Relaxed structures: F-43m ZnS(110) on Pm-3m Sr3BiN(110)

2 cells of ZnS(110) on 1 of Sr3BiN(110), with [001] along [001]; the film is strained by −3.0% and −3.0% in the plane and +2.5% along its normal. The learned potential PET-MAD placed the film on the substrate, for up to three pairs of terminations. DFT then relaxed up to 6 Å on each side of the interface, with the rest of the substrate held and the rest of the film rigid, and the same atoms of each slab alone.

The interface (6 Bi, 6 N, 20 S, 18 Sr and 20 Zn atoms), relaxed in r2SCAN+rVV10:
70
Lattice="5.2091 0 0 0 7.3668 0 0 0 53.76" pbc="T T F"
Sr 2.605 2.093 6.51
Sr 0.003 7.148 7.834
N 2.601 0.215 7.903
Bi 0.001 3.574 8.041
Sr 2.607 5.397 9.57
Sr 2.605 1.712 9.919
Bi 0 0 11.597
Sr 0 3.683 11.597
N 2.605 3.683 11.597
Sr 2.605 1.842 13.438
Sr 2.605 5.525 13.438
Sr 0 0 15.28
N 2.605 0 15.28
Bi 0 3.683 15.28
Sr 2.605 1.842 17.122
Sr 2.605 5.525 17.122
Bi 0 0 18.963
Sr 0 3.683 18.963
N 2.605 3.683 18.963
Sr 2.605 1.842 20.805
Sr 2.605 5.525 20.805
Sr 0.007 0.029 22.567
Bi 0.015 3.639 22.627
N 2.604 0.003 22.651
Sr 2.64 5.351 24.358
Sr 2.635 1.764 24.616
Bi 5.204 7.203 25.968
N 2.675 3.835 26.337
Sr 0.061 3.394 26.636
Sr 2.595 5.613 27.9
Zn 5.039 0.237 28.518
S 0.5 2.106 29.484
S 0.082 5.511 29.539
Zn 4.239 3.565 30.218
S 2.824 0.023 31.369
Zn 1.413 1.754 31.612
Zn 1.322 5.711 31.558
S 2.615 3.749 31.681
Zn 3.848 0.028 33.427
S 0.072 1.851 33.489
S 0.085 5.594 33.5
Zn 3.98 3.732 33.559
S 2.683 0.041 35.444
Zn 1.325 1.883 35.445
S 2.683 3.725 35.444
Zn 1.325 5.566 35.445
Zn 3.93 0.041 37.391
S 0.079 1.883 37.391
Zn 3.93 3.725 37.391
S 0.079 5.566 37.391
S 2.683 0.041 39.337
Zn 1.325 1.883 39.337
S 2.683 3.725 39.337
Zn 1.325 5.566 39.337
Zn 3.93 0.041 41.283
S 0.079 1.883 41.283
Zn 3.93 3.725 41.283
S 0.079 5.566 41.283
Zn 1.34 1.889 43.195
Zn 1.34 5.573 43.195
S 2.704 0.047 43.252
S 2.704 3.731 43.252
S 0.07 1.893 45.131
S 0.07 5.576 45.131
Zn 3.91 0.051 45.267
Zn 3.91 3.734 45.267
Zn 1.702 1.894 46.681
Zn 1.702 5.577 46.681
S 2.793 0.052 47.276
S 2.793 3.735 47.276

The strained slab of F-43m ZnS(110) alone (20 S and 20 Zn atoms), relaxed in r2SCAN+rVV10:
40
Lattice="5.2091 0 0 0 7.3668 0 0 0 32" pbc="T T F"
S 0.205 1.888 7.085
S 0.205 5.571 7.085
Zn 4.323 0.047 7.681
Zn 4.324 3.731 7.681
Zn 1.323 1.888 9.098
Zn 1.323 5.57 9.098
S 2.692 0.046 9.236
S 2.694 3.729 9.235
S 0.117 1.883 11.115
S 0.116 5.567 11.115
Zn 3.961 0.042 11.169
Zn 3.962 3.725 11.169
S 2.697 0.036 13.083
Zn 1.34 1.877 13.083
S 2.697 3.719 13.083
Zn 1.34 5.561 13.083
Zn 3.944 0.036 15.03
S 0.093 1.877 15.029
Zn 3.944 3.719 15.03
S 0.093 5.561 15.029
S 2.697 0.036 16.975
Zn 1.34 1.877 16.976
S 2.697 3.719 16.975
Zn 1.34 5.561 16.976
Zn 3.944 0.036 18.922
S 0.093 1.877 18.921
Zn 3.944 3.719 18.922
S 0.093 5.561 18.921
Zn 1.354 1.884 20.834
Zn 1.354 5.567 20.834
S 2.719 0.042 20.89
S 2.719 3.725 20.89
S 0.085 1.887 22.769
S 0.085 5.57 22.769
Zn 3.924 0.045 22.905
Zn 3.924 3.729 22.905
Zn 1.716 1.888 24.32
Zn 1.716 5.572 24.32
S 2.808 0.046 24.915
S 2.808 3.729 24.915
